Relaxed point defects in BaTiP2O8 (C2/m)

Each is one defect in a periodic cell, named by the atoms that it adds and removes. Nearby atoms may have rearranged, and its site needn't be the most stable one. Unless it was free, the lattice is the bulk crystal's, which may come from another functional.

O in place of one Ba atom (Ba7O65P16Ti8, charge -2), loosely relaxed in r2SCAN+rVV10:
96
Lattice="-7.582 0 -7.62 -8.793 0 7.7162 -0.6055 10.4054 7.6681" pbc="T T T"
O -7.648 1.777 -6.026
O -8.106 0.437 -5.582
O -4.92 0.008 -4.513
O -6.355 2.827 -2.986
P -6.957 2.642 -1.629
O -7.798 1.372 -1.468
O -7.896 3.845 -1.351
O -12.045 1.237 -1.296
O -3.723 1.239 -1.333
O -7.915 6.592 -1.249
O -9.99 0.001 -0.66
O -5.9 2.617 -0.5
O -10.029 5.162 -0.458
Ti -4.108 2.585 0.017
Ti -12.276 2.597 0.069
Ti -8.202 5.149 0.053
Ti -8.208 10.368 0.334
O -10.438 2.606 0.504
O -6.347 5.188 0.514
O -2.233 2.565 0.561
O -10.481 7.716 0.577
O -14.528 0.03 0.747
O -8.497 1.28 1.318
O -8.36 8.707 1.331
O -12.498 1.25 1.446
O -4.439 1.243 1.392
O -8.448 3.762 1.427
O -4.382 3.942 1.394
O -4.408 6.438 1.441
O -12.586 3.954 1.473
O -8.61 6.319 1.503
O -12.62 6.452 1.471
P -9.354 2.521 1.584
P -5.289 5.179 1.615
P -13.378 0.004 1.744
P -1.297 2.838 1.718
P -13.487 5.195 1.681
P -9.395 7.652 1.669
O -5.941 0.005 2.934
O -9.902 2.488 2.998
O -5.843 5.122 3.017
O -1.895 2.853 3.075
O -14.031 5.205 3.086
O -9.974 7.644 3.052
Ba -4.464 2.533 3.846
Ba -8.488 0.004 3.901
Ba -12.59 2.542 3.911
Ba -8.477 5.13 3.908
Ba -12.535 7.837 3.896
Ba -4.404 7.845 3.866
Ba -16.644 5.324 3.993
O -11.475 10.404 4.585
O -11.14 5.18 4.732
O -2.966 5.269 4.666
O -6.962 7.565 4.69
O -7.131 2.556 4.79
O -15.268 7.788 4.828
P -7.558 7.764 6.049
P -11.781 10.399 6.05
P -11.693 5.196 6.137
P -3.512 5.198 6.07
P -7.649 2.556 6.218
P -15.811 7.842 6.246
O -8.411 9.027 6.199
P -3.439 10.383 6.175
O -12.545 3.925 6.35
O -4.39 3.935 6.252
O -12.6 6.432 6.333
O -4.412 6.432 6.309
O -8.517 6.559 6.312
O -4.357 9.144 6.324
O -8.521 3.828 6.414
O -12.627 9.138 6.369
O -8.508 1.32 6.473
O -10.637 5.231 7.239
O -6.526 7.772 7.185
O -6.534 2.616 7.267
O -14.717 7.793 7.318
O -2.44 10.369 7.317
Ti -8.757 10.404 7.472
Ti -8.798 5.278 7.701
Ti -12.89 7.796 7.746
Ti -4.7 7.785 7.692
O -6.939 10.395 8.067
O -6.976 5.178 8.208
O -11.049 7.791 8.187
O -9.113 9.127 8.993
O -9.044 6.642 9.088
O -13.129 9.149 9.113
O -5.043 9.146 9.07
O -9.234 4.079 9.191
P -5.944 10.394 9.218
P -9.958 7.879 9.258
O -10.494 7.897 10.676
O -11.653 10.386 12.497
O -9.052 9.114 14.056

O in place of one Ba atom (Ba7O65P16Ti8, charge -1, atomic moments summing to 0.9 μB), loosely relaxed in r2SCAN+rVV10:
96
Lattice="-7.582 0 -7.62 -8.793 0 7.7162 -0.6055 10.4054 7.6681" pbc="T T T"
O -7.853 1.67 -5.934
O -8.527 0.534 -5.714
O -4.928 0.027 -4.473
O -10.84 0.01 -3.06
O -6.384 2.812 -3.021
P -6.979 2.626 -1.66
O -7.816 1.361 -1.475
O -7.905 3.833 -1.367
O -12.043 1.239 -1.285
O -3.672 1.255 -1.32
O -7.902 6.569 -1.276
O -5.904 2.603 -0.542
O -10.028 5.159 -0.463
Ti -4.142 2.601 0.012
Ti -12.267 2.604 0.068
Ti -8.207 5.114 0.053
Ti -8.145 10.175 0.156
O -6.329 0.002 0.399
O -10.436 2.591 0.508
O -6.356 5.194 0.507
O -2.248 2.649 0.579
O -10.461 7.736 0.567
O -14.598 0.056 0.835
O -8.492 1.265 1.328
O -8.315 8.681 1.287
O -4.426 1.251 1.381
O -8.432 3.741 1.416
O -4.412 3.937 1.393
O -4.407 6.437 1.436
O -12.524 1.257 1.458
O -12.558 3.968 1.462
O -8.612 6.299 1.491
O -12.6 6.465 1.487
P -9.348 2.508 1.583
P -5.301 5.188 1.611
P -13.462 5.201 1.683
P -9.377 7.636 1.653
P -13.389 0.018 1.788
P -1.372 2.964 1.751
O -5.926 0.028 2.936
O -9.884 2.488 3
O -5.847 5.135 3.016
O -9.929 7.673 3.043
O -1.949 3.028 3.11
O -14.002 5.187 3.089
Ba -8.492 0.026 3.838
Ba -4.521 2.526 3.856
Ba -12.57 2.578 3.906
Ba -8.466 5.132 3.893
Ba -12.476 7.845 3.898
Ba -4.387 7.829 3.871
Ba -16.632 5.332 3.985
O -2.987 5.295 4.669
O -6.947 7.551 4.692
O -7.148 2.507 4.81
O -11.119 5.195 4.754
O -15.219 7.736 4.8
P -7.545 7.769 6.045
P -3.521 5.205 6.074
P -11.77 10.403 6.067
P -7.649 2.541 6.241
P -11.674 5.205 6.158
P -15.761 7.768 6.208
O -8.409 9.024 6.193
P -3.429 10.382 6.172
O -4.4 3.942 6.255
O -4.42 6.437 6.329
O -8.503 6.559 6.318
O -4.352 9.157 6.334
O -8.521 3.812 6.412
O -12.539 3.941 6.357
O -12.578 6.442 6.355
O -12.625 9.143 6.377
O -8.513 1.302 6.523
O -10.601 10.401 7.049
O -6.52 7.788 7.187
O -6.541 2.606 7.29
O -10.618 5.226 7.263
O -14.713 7.794 7.308
O -2.401 10.336 7.314
Ti -8.75 10.391 7.472
Ti -8.766 5.29 7.69
Ti -4.701 7.789 7.704
Ti -12.868 7.8 7.754
O -6.954 5.199 8.208
O -11.047 7.811 8.214
O -9.065 9.098 8.989
O -9.063 6.612 9.098
O -13.176 9.156 9.119
O -5.033 9.158 9.074
O -9.124 4.023 9.193
P -5.936 10.404 9.217
P -9.939 7.875 9.271
O -10.463 7.918 10.691
O -11.623 10.376 12.508
O -9.024 9.071 13.974

O in place of one Ba atom (Ba7O65P16Ti8, charge +1, atomic moments summing to 0.9 μB), loosely relaxed in r2SCAN+rVV10:
96
Lattice="-7.582 0 -7.62 -8.793 0 7.7162 -0.6055 10.4054 7.6681" pbc="T T T"
O -8.012 1.35 -6.133
O -6.465 2.724 -3.063
O -8.647 0.677 -2.682
O -10.083 0.879 -2.567
P -7.003 2.645 -1.685
O -7.933 1.243 -1.484
O -3.794 1.21 -1.364
O -7.972 3.789 -1.378
O -7.82 6.576 -1.36
P -10.927 0.116 -1.335
O -12.013 1.176 -1.278
O -6.039 2.438 -0.54
O -10.006 5.228 -0.504
O -9.994 0.051 -0.168
Ti -4.118 2.563 -0.024
Ti -8.201 5.211 0.016
Ti -12.278 2.648 0.107
Ti -8.242 10.382 0.243
O -2.305 2.598 0.436
O -6.343 5.207 0.386
O -10.417 2.622 0.518
O -10.434 7.752 0.478
O -14.594 0.009 0.74
O -4.452 3.94 1.34
O -4.386 6.46 1.263
O -12.555 1.27 1.42
O -4.409 1.267 1.413
O -8.384 1.394 1.36
O -8.483 3.883 1.417
O -12.584 6.429 1.383
O -8.456 6.551 1.384
O -12.604 3.947 1.487
P -5.298 5.219 1.498
O -8.571 9.014 1.527
P -9.332 2.597 1.6
P -1.277 2.626 1.579
P -13.495 5.21 1.636
P -9.43 7.742 1.632
O -1.897 2.825 2.933
O -5.845 5.275 2.905
O -9.868 2.541 3.008
O -14.044 5.273 3.039
O -10.051 7.561 2.989
O -5.475 10.269 3.073
Ba -4.487 2.728 3.819
Ba -0.358 5.195 3.812
Ba -12.711 7.681 3.819
Ba -4.507 7.804 3.789
Ba -8.471 0.057 3.937
Ba -12.555 2.498 3.888
Ba -8.515 5.243 3.869
O -3.01 5.162 4.627
O -7.084 2.478 4.747
O -11.153 5.024 4.692
O -7.102 7.697 4.729
O -11.048 0.048 4.785
P -3.518 5.202 6.047
O -12.112 9.159 6.024
P -11.698 5.121 6.093
P -7.619 7.777 6.132
P -15.798 7.865 6.106
P -3.467 10.387 6.113
P -7.608 2.551 6.167
O -12.517 6.426 6.242
O -4.404 6.448 6.239
O -4.355 9.129 6.246
O -8.47 3.829 6.301
O -12.667 3.932 6.336
O -4.394 3.951 6.303
O -8.533 6.538 6.359
O -8.51 8.999 6.446
O -8.509 1.339 6.453
O -14.566 7.898 7.023
O -6.51 2.6 7.227
O -10.644 5.12 7.2
O -6.518 7.779 7.202
O -2.463 10.379 7.264
Ti -12.791 7.77 7.625
Ti -4.682 7.795 7.634
Ti -8.805 5.178 7.682
Ti -8.712 10.247 7.854
O -10.973 7.768 8.138
O -6.972 5.167 8.158
O -6.928 10.32 8.287
O -13.086 9.203 8.861
O -9.102 3.807 9.048
O -9.091 6.502 9.116
O -4.903 9.153 9.06
O -9.095 8.995 9.225
P -10.006 7.727 9.319
P -13.981 10.383 9.326
P -5.801 10.374 9.333
O -10.64 7.689 10.679
O -6.287 10.35 10.762
O -7.819 7.913 12.267
O -9.097 9.074 14.083

O in place of one Ti atom (Ba8O65P16Ti7, charge -2), loosely relaxed in r2SCAN+rVV10:
96
Lattice="-7.582 0 -7.62 -8.793 0 7.7162 -0.6055 10.4054 7.6681" pbc="T T T"
O -8.248 1.506 -5.635
O -4.534 0.053 -4.262
O -6.412 2.599 -3.012
P -6.959 2.607 -1.604
O -11.953 1.247 -1.414
O -3.612 1.22 -1.376
O -7.864 1.366 -1.422
O -7.832 3.871 -1.396
O -7.89 6.59 -1.355
O -10.006 0.023 -0.484
O -5.889 2.571 -0.523
O -10.037 5.201 -0.445
O -1.975 0.081 -0.06
Ti -8.179 5.252 -0.053
Ti -8.189 0.04 -0.012
Ti -12.361 2.535 0.01
Ti -4.041 2.612 0.012
O -10.469 2.599 0.449
O -6.352 0.007 0.494
O -2.294 2.707 0.535
O -6.378 5.243 0.509
O -10.606 7.606 0.573
O -8.471 1.426 1.331
O -8.439 6.669 1.347
O -12.618 1.237 1.391
O -4.377 1.221 1.367
O -8.55 3.916 1.381
O -4.469 3.944 1.363
O -12.529 3.97 1.351
O -4.4 6.454 1.436
P -9.412 2.643 1.535
O -9.023 9.201 1.506
P -5.308 0.012 1.608
P -13.517 5.123 1.64
P -5.306 5.216 1.599
O -12.732 6.46 1.592
P -9.544 7.678 1.629
P -1.328 2.802 1.752
O -5.859 0.088 3.011
O -9.954 2.608 2.952
O -2.057 3.361 2.959
O -14.084 4.933 3.019
O -5.849 5.187 3.008
O -9.931 7.595 3.075
Ba -4.48 2.611 3.808
Ba -7.989 10.393 3.764
Ba -8.52 0.179 3.868
Ba -12.536 2.68 3.874
Ba -8.449 5.182 3.852
Ba -4.22 7.802 3.921
Ba -12.49 7.817 3.963
O -7.069 2.732 4.629
O -11.149 5.219 4.737
O -3.018 5.42 4.723
O -6.989 7.802 4.714
O -11.133 10.334 4.68
O -14.922 7.246 4.769
P -7.69 2.603 6.025
P -15.635 7.73 6.021
O -8.654 1.486 6.14
P -3.557 5.213 6.114
P -7.653 7.812 6.075
P -11.675 10.397 6.084
O -4.36 3.908 6.209
P -11.688 5.22 6.154
O -8.553 6.588 6.242
O -8.487 9.097 6.238
O -12.575 3.958 6.326
O -8.435 3.965 6.27
P -3.443 10.3 6.257
O -4.543 6.376 6.422
O -12.553 6.465 6.38
O -12.575 9.167 6.352
O -4.433 9.132 6.452
O -6.557 2.548 7.098
O -10.625 5.195 7.244
O -14.682 7.789 7.25
O -6.645 7.808 7.238
Ti -8.788 5.18 7.69
Ti -4.875 7.739 7.757
Ti -12.905 7.848 7.775
O -1.372 9.655 7.753
O -6.938 5.184 8.119
O -11.024 7.802 8.185
O -9.066 3.892 9.048
O -9.014 6.617 9.041
O -9.099 9.116 9.052
O -5.08 9.118 9.143
O -15.37 10.252 9.082
O -13.095 9.154 9.175
P -9.942 7.832 9.254
P -13.992 10.377 9.587
O -10.454 7.802 10.677
Ba -9.105 5.281 11.508
O -11.48 10.076 12.716
O -8.744 9.022 13.47

O in place of one Ti atom (Ba8O65P16Ti7, charge -1, atomic moments summing to 0.9 μB), loosely relaxed in r2SCAN+rVV10:
96
Lattice="-7.582 0 -7.62 -8.793 0 7.7162 -0.6055 10.4054 7.6681" pbc="T T T"
O -8.13 1.498 -5.716
O -4.618 0.06 -4.272
O -6.422 2.587 -3.017
P -6.962 2.597 -1.606
O -11.959 1.243 -1.397
O -3.62 1.22 -1.372
O -7.86 1.355 -1.412
O -7.832 3.86 -1.391
O -7.884 6.574 -1.368
O -10.009 0.026 -0.467
O -5.881 2.568 -0.529
O -10.027 5.194 -0.465
O -1.974 0.079 -0.072
Ti -8.193 0.04 0.011
Ti -12.351 2.552 0.01
Ti -4.055 2.609 0.013
Ti -8.177 5.235 -0.046
O -6.353 0.004 0.502
O -10.472 2.601 0.461
O -2.264 2.689 0.505
O -6.368 5.218 0.504
O -10.587 7.613 0.554
O -8.468 1.432 1.341
O -8.424 6.675 1.334
O -12.609 1.248 1.413
O -4.372 1.223 1.363
O -8.555 3.922 1.386
O -4.438 3.944 1.372
O -12.536 3.973 1.358
O -4.408 6.454 1.432
P -9.413 2.645 1.547
O -9.013 9.214 1.5
P -5.299 0.008 1.607
P -13.514 5.135 1.642
P -5.301 5.207 1.599
O -12.717 6.464 1.578
P -9.53 7.686 1.613
P -1.281 2.784 1.68
P -13.403 0.003 1.912
O -5.84 0.085 3.015
O -9.952 2.612 2.964
O -1.982 3.165 2.975
O -14.079 4.962 3.025
O -5.848 5.172 3.006
O -9.919 7.612 3.06
Ba -4.507 2.597 3.823
Ba -8.457 5.176 3.845
Ba -8.066 10.381 3.817
Ba -8.505 0.192 3.879
Ba -12.538 2.692 3.889
Ba -4.227 7.784 3.923
Ba -12.491 7.827 3.963
O -7.08 2.698 4.655
O -11.153 5.226 4.738
O -3.018 5.372 4.696
O -7.002 7.837 4.708
O -11.123 10.343 4.694
O -14.952 7.305 4.751
P -15.651 7.722 6.033
P -7.69 2.596 6.056
P -3.551 5.204 6.098
P -7.646 7.823 6.077
P -11.673 10.399 6.098
O -8.659 1.475 6.193
O -4.369 3.908 6.216
P -11.688 5.222 6.154
O -8.535 6.585 6.23
P -3.448 10.305 6.239
O -12.57 3.96 6.336
O -8.442 3.953 6.284
O -8.502 9.089 6.262
O -4.523 6.381 6.397
O -12.565 6.465 6.377
O -4.426 9.13 6.432
O -12.571 9.163 6.358
O -6.56 2.55 7.126
O -10.622 5.216 7.242
O -14.697 7.786 7.246
O -6.631 7.809 7.229
Ti -8.779 5.218 7.665
Ti -4.857 7.739 7.745
Ti -12.906 7.832 7.759
O -1.36 9.703 7.754
O -6.942 5.194 8.124
O -11.048 7.821 8.216
O -9.068 3.913 9.049
O -9.023 6.626 9.032
O -15.397 10.325 9.032
O -9.113 9.123 9.079
O -5.066 9.119 9.131
O -13.187 9.153 9.162
P -9.951 7.836 9.274
O -10.457 7.785 10.698
Ba -9.095 5.269 11.512
O -11.496 10.104 12.687
O -8.778 9.02 13.494

O in place of one Ti atom (Ba8O65P16Ti7, charge +1, atomic moments summing to 2.6 μB), loosely relaxed in r2SCAN+rVV10:
96
Lattice="-7.582 0 -7.62 -8.793 0 7.7162 -0.6055 10.4054 7.6681" pbc="T T T"
O -7.795 1.48 -5.958
O -5.038 0.041 -4.427
Ba -7.795 0.095 -3.749
O -10.56 0.009 -2.953
O -6.418 2.571 -2.962
P -2.822 0.049 -1.679
P -6.93 2.585 -1.543
O -3.636 1.293 -1.401
O -7.828 3.828 -1.352
O -11.999 1.236 -1.317
O -7.835 1.352 -1.315
O -7.918 6.522 -1.301
O -10.018 0.005 -0.46
O -5.84 2.577 -0.476
O -1.658 0.06 -0.415
O -10.058 5.098 -0.448
Ti -8.191 0.001 0.04
Ti -8.198 5.157 -0.011
Ti -12.312 2.555 0.064
Ti -4.016 2.629 0.064
O -6.374 5.154 0.519
O -10.389 7.787 0.511
O -10.522 2.564 0.558
O -2.192 2.583 0.552
O -4.357 1.229 1.385
O -8.534 1.343 1.422
O -8.538 3.826 1.413
O -12.634 3.93 1.419
O -4.368 3.964 1.398
O -12.542 6.439 1.444
O -8.503 6.465 1.445
O -4.47 6.462 1.425
O -12.644 1.255 1.491
P -9.417 2.588 1.639
P -13.476 5.206 1.628
P -5.314 5.181 1.612
P -9.387 7.694 1.637
P -1.137 2.674 1.683
O -8.536 8.96 1.788
O -5.764 0.001 3.036
O -9.954 2.602 3.048
O -5.846 5.119 3.026
O -14.016 5.215 3.035
O -9.991 7.672 3.044
O -1.772 2.844 3.051
Ba -0.322 5.231 3.848
Ba -4.37 2.581 3.851
Ba -12.599 2.71 3.903
Ba -8.497 5.18 3.869
Ba -4.371 7.706 3.885
Ba -12.665 7.791 3.91
O -11.009 0.026 4.685
O -3.057 5.134 4.686
O -11.176 5.254 4.716
O -15.184 7.534 4.739
O -7.051 7.851 4.661
O -7.188 2.369 4.781
P -11.686 5.224 6.138
P -3.565 5.152 6.107
P -15.833 7.782 6.093
P -7.572 7.833 6.076
P -11.698 10.396 6.126
O -9.072 1.56 6.217
P -7.674 2.606 6.175
O -8.432 3.912 6.296
O -4.52 3.934 6.322
O -4.399 6.438 6.32
O -8.428 6.573 6.301
O -8.471 9.062 6.327
O -12.591 9.152 6.346
O -4.178 9.194 6.349
O -12.527 3.951 6.358
O -12.615 6.441 6.37
O -6.454 7.872 7.135
O -9.173 0.547 7.226
O -10.595 5.252 7.203
O -14.771 7.848 7.228
O -6.719 2.348 7.295
Ti -8.792 5.282 7.749
Ti -12.967 7.787 7.705
Ti -4.679 7.784 7.711
O -6.933 5.259 8.137
O -11.127 7.81 8.241
O -6.965 10.396 8.227
O -15.268 10.231 8.525
O -9.088 3.953 9.085
O -9.1 6.613 9.079
O -9.157 9.08 9.099
O -4.984 9.139 9.07
O -13.244 9.146 9.164
P -10.038 7.83 9.304
P -5.864 10.398 9.281
P -14.049 10.4 9.507
O -10.542 7.785 10.725
Ba -9.02 10.352 11.499
O -9.125 8.995 13.707

O in place of one P atom (Ba8O65P15Ti8, charge +1), loosely relaxed in r2SCAN+rVV10:
96
Lattice="-7.582 0 -7.62 -8.793 0 7.7162 -0.6055 10.4054 7.6681" pbc="T T T"
O -7.915 1.346 -6.214
Ba -7.882 5.158 -3.773
O -6.441 2.566 -2.974
P -3 0.012 -1.621
P -6.987 2.6 -1.566
O -3.865 1.258 -1.386
O -7.884 1.351 -1.353
O -7.878 3.851 -1.376
O -7.906 6.585 -1.359
O -12.018 1.215 -1.282
O -1.939 0.009 -0.49
O -5.936 2.616 -0.458
O -10.019 5.208 -0.463
Ti -8.184 0.034 0.04
Ti -0.196 0.024 0.009
Ti -4.119 2.608 0.042
Ti -8.22 5.195 0.027
Ti -12.297 2.493 0.213
O -14.472 0.025 0.414
O -6.355 0.005 0.506
O -10.406 2.648 0.529
O -2.271 2.604 0.501
O -6.369 5.208 0.482
O -10.443 7.817 0.517
O -4.413 1.269 1.419
O -8.468 1.372 1.424
O -8.45 3.869 1.421
O -4.42 3.96 1.414
O -4.457 6.464 1.398
O -8.493 6.564 1.426
O -8.502 9.071 1.413
O -12.58 3.997 1.498
O -12.581 6.488 1.46
P -5.287 0.003 1.602
O -12.422 1.34 1.559
P -9.358 2.628 1.623
P -1.208 2.626 1.596
P -5.332 5.195 1.598
P -9.389 7.801 1.618
P -13.462 5.234 1.686
O -6.07 10.04 2.562
O -1.735 2.622 3.01
O -5.87 5.205 3.008
O -9.927 7.833 3.029
O -9.859 2.641 3.051
O -14.016 5.276 3.092
Ba -8.464 0.122 3.917
Ba -4.407 2.612 3.903
Ba -12.51 2.674 3.903
Ba -8.488 5.196 3.866
Ba -4.312 7.711 3.858
Ba -12.606 7.841 3.871
Ba -8.665 10.385 3.902
O -11.201 0.032 4.71
O -11.134 5.201 4.745
O -3.001 5.214 4.676
O -7.038 7.887 4.714
O -11.213 10.396 4.743
O -7.047 2.544 4.784
O -15.207 7.876 4.821
P -3.548 5.17 6.091
P -7.588 7.824 6.12
P -7.595 2.579 6.19
P -11.665 5.191 6.155
P -15.846 7.847 6.179
O -4.443 9.145 6.239
P -11.727 10.397 6.169
O -8.476 3.851 6.339
O -4.418 3.94 6.308
O -12.579 6.447 6.341
O -8.445 6.542 6.291
O -4.405 6.455 6.302
O -8.534 1.36 6.391
O -12.561 3.96 6.372
O -8.522 9.033 6.36
O -12.582 9.111 6.36
O -6.538 7.814 7.229
O -10.615 10.382 7.219
O -6.576 2.554 7.318
O -10.616 5.266 7.257
O -14.813 7.866 7.347
Ti -13.015 7.735 7.644
Ti -8.75 5.199 7.683
Ti -4.706 7.795 7.674
O -6.963 5.226 8.218
O -11.094 7.87 8.469
O -12.121 8.795 8.993
O -4.982 9.181 9.047
O -9.1 3.86 9.093
O -9.086 6.593 9.084
O -14.302 10.17 9.111
O -9.068 9.112 9.208
P -9.837 7.838 9.502
O -6.439 10.385 10.678
O -10.346 7.775 10.907
O -9.137 9.101 14.016

O in place of one P atom (Ba8O65P15Ti8, charge +3), loosely relaxed in r2SCAN+rVV10:
96
Lattice="-7.582 0 -7.62 -8.793 0 7.7162 -0.6055 10.4054 7.6681" pbc="T T T"
O -7.912 1.343 -6.245
Ba -8.136 0.018 -3.771
Ba -7.869 5.14 -3.789
O -6.44 2.552 -2.969
O -10.665 0.014 -2.939
P -3.043 0.007 -1.671
P -6.988 2.601 -1.562
P -11.144 0.008 -1.505
O -3.882 1.269 -1.438
O -7.868 3.866 -1.38
O -12.02 1.268 -1.284
O -7.917 1.378 -1.327
O -7.931 6.581 -1.343
O -1.984 0.005 -0.519
O -5.94 2.615 -0.454
O -10.043 5.138 -0.416
Ti -8.172 0.003 0.004
Ti -0.273 0.019 -0.008
Ti -4.116 2.606 0.013
Ti -12.427 2.671 -0.015
Ti -8.195 5.205 0.009
O -6.356 0.012 0.476
O -14.378 0.092 0.538
O -2.264 2.6 0.455
O -6.389 5.174 0.514
O -10.435 7.832 0.505
O -10.531 2.513 0.813
O -11.564 1.594 1.344
O -4.398 1.255 1.379
O -8.529 3.828 1.399
O -12.669 3.949 1.445
O -4.395 3.959 1.382
O -12.569 6.454 1.423
O -4.459 6.457 1.371
O -8.491 6.561 1.41
O -8.485 9.079 1.412
O -8.464 1.313 1.496
P -5.288 0.007 1.576
P -1.217 2.622 1.563
P -5.31 5.181 1.6
P -9.383 7.801 1.61
P -13.497 5.241 1.653
P -9.251 2.568 1.824
O -6.069 10.1 2.673
O -1.75 2.599 2.974
O -5.825 5.174 3.017
O -9.92 7.837 3.019
O -14.014 5.275 3.07
O -9.727 2.612 3.24
Ba -4.409 2.591 3.819
Ba -4.294 7.676 3.848
Ba -12.476 2.727 3.887
Ba -8.451 5.28 3.867
Ba -12.604 7.848 3.855
O -11.234 0.019 4.667
O -11.145 5.186 4.722
O -2.968 5.169 4.685
O -7.038 7.824 4.699
O -7.014 2.534 4.809
O -15.222 7.868 4.843
P -11.68 5.195 6.13
P -3.502 5.204 6.093
P -7.585 7.811 6.106
P -7.664 2.569 6.158
P -15.85 7.837 6.205
O -4.48 9.144 6.218
O -8.514 3.841 6.321
O -12.586 3.969 6.334
O -4.431 3.962 6.306
O -12.578 6.463 6.313
O -4.377 6.455 6.284
O -8.486 6.563 6.306
O -8.495 9.051 6.324
O -8.55 1.327 6.371
O -12.637 9.159 6.378
O -10.641 5.253 7.241
O -6.536 7.798 7.216
O -10.625 10.4 7.197
O -6.663 2.526 7.352
O -14.823 7.851 7.374
Ti -13.016 7.727 7.625
Ti -8.796 5.205 7.681
Ti -4.71 7.812 7.673
O -6.992 5.246 8.187
O -11.106 7.893 8.458
O -12.13 8.8 8.984
O -4.992 9.173 9.029
O -9.103 3.852 9.075
O -9.133 6.559 9.087
O -9.033 9.073 9.155
O -14.307 10.094 9.227
P -9.839 7.833 9.49
O -6.435 10.397 10.651
O -10.34 7.806 10.896
Ba -9.028 10.4 11.604
O -9.125 9.099 14.057

O in place of one P atom (Ba8O65P15Ti8, charge -1), loosely relaxed in r2SCAN+rVV10:
96
Lattice="-7.582 0 -7.62 -8.793 0 7.7162 -0.6055 10.4054 7.6681" pbc="T T T"
O -8.072 1.307 -6.141
O -10.618 0.063 -2.979
O -6.452 2.557 -3.002
P -6.999 2.579 -1.595
P -11.116 0.029 -1.545
P -2.798 0.022 -1.508
O -7.88 1.327 -1.37
O -7.875 3.841 -1.397
O -7.964 6.554 -1.397
O -3.72 1.243 -1.277
O -11.982 1.255 -1.291
O -5.931 2.584 -0.502
O -10.007 5.238 -0.479
Ti -8.214 5.177 0.01
Ti -4.132 2.624 0.05
Ti -8.095 10.341 0.2
Ti -12.183 2.448 0.323
O -10.264 2.723 0.453
O -6.358 5.27 0.457
O -10.4 7.821 0.546
O -2.321 2.679 0.56
O -4.339 6.428 1.313
O -8.445 1.326 1.434
O -8.302 3.822 1.415
O -12.548 6.487 1.428
O -4.46 1.289 1.457
O -4.512 3.94 1.458
O -8.55 6.462 1.492
O -8.387 8.947 1.484
O -12.166 1.356 1.601
P -9.282 2.625 1.596
P -1.252 2.629 1.646
O -12.556 3.998 1.583
P -5.318 5.252 1.572
O -14.657 0.448 1.695
P -13.432 5.238 1.709
P -9.371 7.749 1.669
O -6.203 10.294 2.81
O -9.804 2.662 3.017
O -5.863 5.381 2.976
O -1.778 2.71 3.06
O -13.998 5.362 3.109
O -9.956 7.827 3.06
Ba -4.47 7.902 3.743
Ba -0.352 5.217 3.804
Ba -12.698 7.848 3.843
Ba -8.463 0.056 3.916
Ba -12.522 2.533 3.864
Ba -4.393 2.657 3.946
Ba -8.448 5.075 3.908
Ba -8.691 10.339 3.929
O -2.968 5.23 4.645
O -11.072 4.971 4.713
O -7.054 7.873 4.706
O -11.051 0.113 4.797
O -6.987 2.543 4.849
P -11.628 5.143 6.103
P -3.529 5.205 6.056
P -15.852 7.771 6.052
P -7.573 7.792 6.123
O -12.419 6.464 6.188
O -4.357 6.518 6.246
P -7.48 2.558 6.283
O -4.41 4.004 6.298
O -8.39 6.49 6.3
O -12.56 9.144 6.281
O -4.284 9.163 6.262
O -8.454 3.763 6.414
O -12.607 3.982 6.401
O -8.523 8.988 6.367
O -8.289 1.246 6.513
O -14.644 7.613 6.952
O -10.574 5.184 7.21
O -6.489 7.83 7.196
O -10.6 10.396 7.167
O -2.344 10.386 7.264
O -6.475 2.6 7.398
Ti -12.893 7.753 7.606
Ti -4.646 7.801 7.648
Ti -8.752 5.173 7.733
Ti -8.802 10.393 7.722
O -14.451 9.959 8.118
O -6.953 10.388 8.156
O -6.953 5.221 8.259
O -11.12 7.906 8.252
O -13.701 9.073 8.818
O -4.953 9.2 9.024
O -9.082 3.82 9.125
O -9.166 6.571 9.076
O -9.12 9.071 9.14
P -10.028 7.831 9.319
P -5.897 10.401 9.261
O -10.586 7.815 10.722
O -6.458 10.317 10.664
O -7.879 7.835 12.211
O -9.038 9.054 14.05
